Relaxed crystal structures

Ru4Ga3Ge4 (P-4c2), relaxed in r2SCAN:
{"group": "P-4c2", "cell": {"a": 5.852, "c": 19.061}, "sites": [["Ru", "2c", 0, 0, 0], ["Ru", "4i", 0.5, 0, 0.0694], ["Ru", "4h", 0.5, 0.5, 0.1303], ["Ru", "4i", 0, 0.5, 0.1918], ["Ru", "2a", 0, 0, 0.25], ["Ge", "8j", 0.1561, 0.2206, 0.1067], ["Ge", "8j", 0.3158, 0.8424, 0.1811], ["Ga", "4e", 0.3339, 0.3339, 0.25], ["Ga", "8j", 0.3461, 0.2425, 0.9661]]}

Pt4Ga3Ge4 (R-3m), relaxed in r2SCAN:
{"group": "R-3m", "cell": {"a": 4.216, "c": 37.123}, "sites": [["Ga", "3a", 0, 0, 0], ["Ga", "6c", 0, 0, 0.283], ["Pt", "6c", 0, 0, 0.3582], ["Pt", "6c", 0, 0, 0.2142], ["Ge", "6c", 0, 0, 0.1438], ["Ge", "6c", 0, 0, 0.4268]]}

Pt4Ga3Ge4 (R-3m), relaxed in r2SCAN:
{"group": "R-3m", "cell": {"a": 4.253, "c": 36.557}, "sites": [["Ga", "3a", 0, 0, 0], ["Ge", "6c", 0, 0, 0.2817], ["Pt", "6c", 0, 0, 0.3609], ["Pt", "6c", 0, 0, 0.2122], ["Ge", "6c", 0, 0, 0.1416], ["Ga", "6c", 0, 0, 0.4313]]}

PtGaGe (P3m1), relaxed in r2SCAN:
{"group": "P3m1", "cell": {"a": 4.201, "c": 10.447}, "sites": [["Pt", "1a", 0, 0, 0], ["Pt", "1c", "2/3", "1/3", 0.3377], ["Pt", "1b", "1/3", "2/3", 0.6718], ["Ga", "1c", "2/3", "1/3", 0.0931], ["Ga", "1a", 0, 0, 0.248], ["Ga", "1b", "1/3", "2/3", 0.4197], ["Ge", "1c", "2/3", "1/3", 0.5809], ["Ge", "1a", 0, 0, 0.7535], ["Ge", "1b", "1/3", "2/3", 0.9243]]}

Pt4Ga3Ge4 (P63/mmc), relaxed in r2SCAN:
{"group": "P6_3/mmc", "cell": {"a": 4.061, "c": 27.187}, "sites": [["Ga", "2d", "1/3", "2/3", 0.75], ["Pt", "4e", 0, 0, 0.1997], ["Ge", "4f", "1/3", "2/3", 0.1641], ["Ga", "4e", 0, 0, 0.1059], ["Pt", "4f", "1/3", "2/3", 0.0666], ["Ge", "4f", "1/3", "2/3", 0.9691]]}

Pt4Ga3Ge4 (P63mc), relaxed in r2SCAN:
{"group": "P6_3mc", "cell": {"a": 4.045, "c": 27.277}, "sites": [["Ge", "2b", "1/3", "2/3", 0.75], ["Pt", "2a", 0, 0, 0.1998], ["Ge", "2b", "1/3", "2/3", 0.1636], ["Ga", "2a", 0, 0, 0.105], ["Pt", "2b", "1/3", "2/3", 0.0675], ["Ge", "2b", "1/3", "2/3", 0.5283], ["Ga", "2b", "1/3", "2/3", 0.9707], ["Pt", "2b", "1/3", "2/3", 0.4319], ["Ge", "2a", 0, 0, 0.8938], ["Ga", "2b", "1/3", "2/3", 0.3354], ["Pt", "2a", 0, 0, 0.8]]}

Pt4Ga3Ge4 (P63mc), relaxed in LDA:
{"group": "P6_3mc", "cell": {"a": 4.009, "c": 26.936}, "sites": [["Ge", "2b", "1/3", "2/3", 0.75], ["Pt", "2a", 0, 0, 0.1997], ["Ge", "2b", "1/3", "2/3", 0.1637], ["Ga", "2a", 0, 0, 0.1046], ["Pt", "2b", "1/3", "2/3", 0.0672], ["Ge", "2b", "1/3", "2/3", 0.5286], ["Ga", "2b", "1/3", "2/3", 0.9702], ["Pt", "2b", "1/3", "2/3", 0.4316], ["Ge", "2a", 0, 0, 0.8939], ["Ga", "2b", "1/3", "2/3", 0.3347], ["Pt", "2a", 0, 0, 0.7996]]}

Ni4Ga3Ge4 (R-3m), relaxed in r2SCAN:
{"group": "R-3m", "cell": {"a": 4.002, "c": 34.44}, "sites": [["Ga", "3a", 0, 0, 0], ["Ga", "6c", 0, 0, 0.2838], ["Ni", "6c", 0, 0, 0.3545], ["Ni", "6c", 0, 0, 0.2141], ["Ge", "6c", 0, 0, 0.1432], ["Ge", "6c", 0, 0, 0.4259]]}

Pt4Ga3Ge4 (R3m), relaxed in r2SCAN:
{"group": "R3m", "cell": {"a": 4.193, "c": 37.659}, "sites": [["Ge", "3a", 0, 0, 0], ["Ga", "3a", 0, 0, 0.2815], ["Ga", "3a", 0, 0, 0.7186], ["Pt", "3a", 0, 0, 0.3611], ["Pt", "3a", 0, 0, 0.6394], ["Pt", "3a", 0, 0, 0.2137], ["Pt", "3a", 0, 0, 0.7858], ["Ga", "3a", 0, 0, 0.1439], ["Ge", "3a", 0, 0, 0.8544], ["Ge", "3a", 0, 0, 0.4294], ["Ge", "3a", 0, 0, 0.5712]]}

Pt4Zn3Ge4 (R-3m), relaxed in r2SCAN:
{"group": "R-3m", "cell": {"a": 4.197, "c": 36.777}, "sites": [["Zn", "3a", 0, 0, 0], ["Zn", "6c", 0, 0, 0.2841], ["Pt", "6c", 0, 0, 0.3572], ["Pt", "6c", 0, 0, 0.2137], ["Ge", "6c", 0, 0, 0.1426], ["Ge", "6c", 0, 0, 0.4247]]}

Ir4Ga3Ge4 (R-3m), relaxed in r2SCAN:
{"group": "R-3m", "cell": {"a": 4.198, "c": 35.858}, "sites": [["Ga", "3a", 0, 0, 0], ["Ga", "6c", 0, 0, 0.2835], ["Ir", "6c", 0, 0, 0.3577], ["Ir", "6c", 0, 0, 0.2126], ["Ge", "6c", 0, 0, 0.1407], ["Ge", "6c", 0, 0, 0.4274]]}

Ir2Pt2Ga3Ge4 (R-3m), relaxed in r2SCAN:
{"group": "R-3m", "cell": {"a": 4.131, "c": 37.772}, "sites": [["Ga", "3a", 0, 0, 0], ["Ga", "6c", 0, 0, 0.2807], ["Pt", "6c", 0, 0, 0.3589], ["Ir", "6c", 0, 0, 0.2137], ["Ge", "6c", 0, 0, 0.1451], ["Ge", "6c", 0, 0, 0.4283]]}

Ni4Ga3Ge4 (R3m), relaxed in r2SCAN:
{"group": "R3m", "cell": {"a": 4.016, "c": 34.133}, "sites": [["Ga", "3a", 0, 0, 0], ["Ge", "3a", 0, 0, 0.2823], ["Ga", "3a", 0, 0, 0.7155], ["Ni", "3a", 0, 0, 0.3535], ["Ni", "3a", 0, 0, 0.6437], ["Ni", "3a", 0, 0, 0.2127], ["Ni", "3a", 0, 0, 0.7857], ["Ge", "3a", 0, 0, 0.1424], ["Ge", "3a", 0, 0, 0.8574], ["Ge", "3a", 0, 0, 0.4255], ["Ga", "3a", 0, 0, 0.5709]]}

Ni4Ga3Ge4 (R-3), relaxed in r2SCAN:
{"group": "R-3", "cell": {"a": 10.611, "c": 9.79}, "sites": [["Ni", "3a", 0, 0, 0], ["Ni", "3b", 0, 0, 0.5], ["Ni", "18f", 0.1497, 0.4307, -0.0051], ["Ga", "18f", 0.1411, 0.4186, 0.2501], ["Ge", "18f", 0.1368, 0.426, 0.7465], ["Ge", "6c", 0, 0, 0.2441]]}

Ni4Ga3Ge4 (R-3m), relaxed in LDA:
{"group": "R-3m", "cell": {"a": 3.954, "c": 34.03}, "sites": [["Ga", "3a", 0, 0, 0], ["Ga", "6c", 0, 0, 0.2839], ["Ni", "6c", 0, 0, 0.3546], ["Ni", "6c", 0, 0, 0.2141], ["Ge", "6c", 0, 0, 0.1431], ["Ge", "6c", 0, 0, 0.426]]}

Ni4Ga3Ge4 (R3m), relaxed in LDA:
{"group": "R3m", "cell": {"a": 3.934, "c": 34.301}, "sites": [["Ge", "3a", 0, 0, 0], ["Ga", "3a", 0, 0, 0.2827], ["Ga", "3a", 0, 0, 0.7173], ["Ni", "3a", 0, 0, 0.3551], ["Ni", "3a", 0, 0, 0.6448], ["Ni", "3a", 0, 0, 0.2141], ["Ni", "3a", 0, 0, 0.7853], ["Ga", "3a", 0, 0, 0.143], ["Ge", "3a", 0, 0, 0.8549], ["Ge", "3a", 0, 0, 0.4281], ["Ge", "3a", 0, 0, 0.5727]]}

Ni4Ga3Ge4 (R-3m), relaxed in LDA:
{"group": "R-3m", "cell": {"a": 3.977, "c": 33.533}, "sites": [["Ga", "3a", 0, 0, 0], ["Ge", "6c", 0, 0, 0.2829], ["Ni", "6c", 0, 0, 0.3554], ["Ni", "6c", 0, 0, 0.2129], ["Ge", "6c", 0, 0, 0.1417], ["Ga", "6c", 0, 0, 0.4286]]}

Pt4Zn3Ge4 (R-3m), relaxed in r2SCAN:
{"group": "R-3m", "cell": {"a": 4.221, "c": 36.264}, "sites": [["Zn", "3a", 0, 0, 0], ["Ge", "6c", 0, 0, 0.2819], ["Pt", "6c", 0, 0, 0.3589], ["Pt", "6c", 0, 0, 0.2109], ["Ge", "6c", 0, 0, 0.1406], ["Zn", "6c", 0, 0, 0.4293]]}

Pt4In3Ge4 (R-3m), relaxed in LDA:
{"group": "R-3m", "cell": {"a": 4.33, "c": 37.834}, "sites": [["In", "3a", 0, 0, 0], ["In", "6c", 0, 0, 0.2806], ["Pt", "6c", 0, 0, 0.3626], ["Pt", "6c", 0, 0, 0.2104], ["Ge", "6c", 0, 0, 0.1433], ["Ge", "6c", 0, 0, 0.4318]]}

Pt4Al3Ge4 (R-3m), relaxed in r2SCAN:
{"group": "R-3m", "cell": {"a": 4.189, "c": 36.914}, "sites": [["Al", "3a", 0, 0, 0], ["Al", "6c", 0, 0, 0.2839], ["Pt", "6c", 0, 0, 0.3569], ["Pt", "6c", 0, 0, 0.2154], ["Ge", "6c", 0, 0, 0.1438], ["Ge", "6c", 0, 0, 0.4256]]}
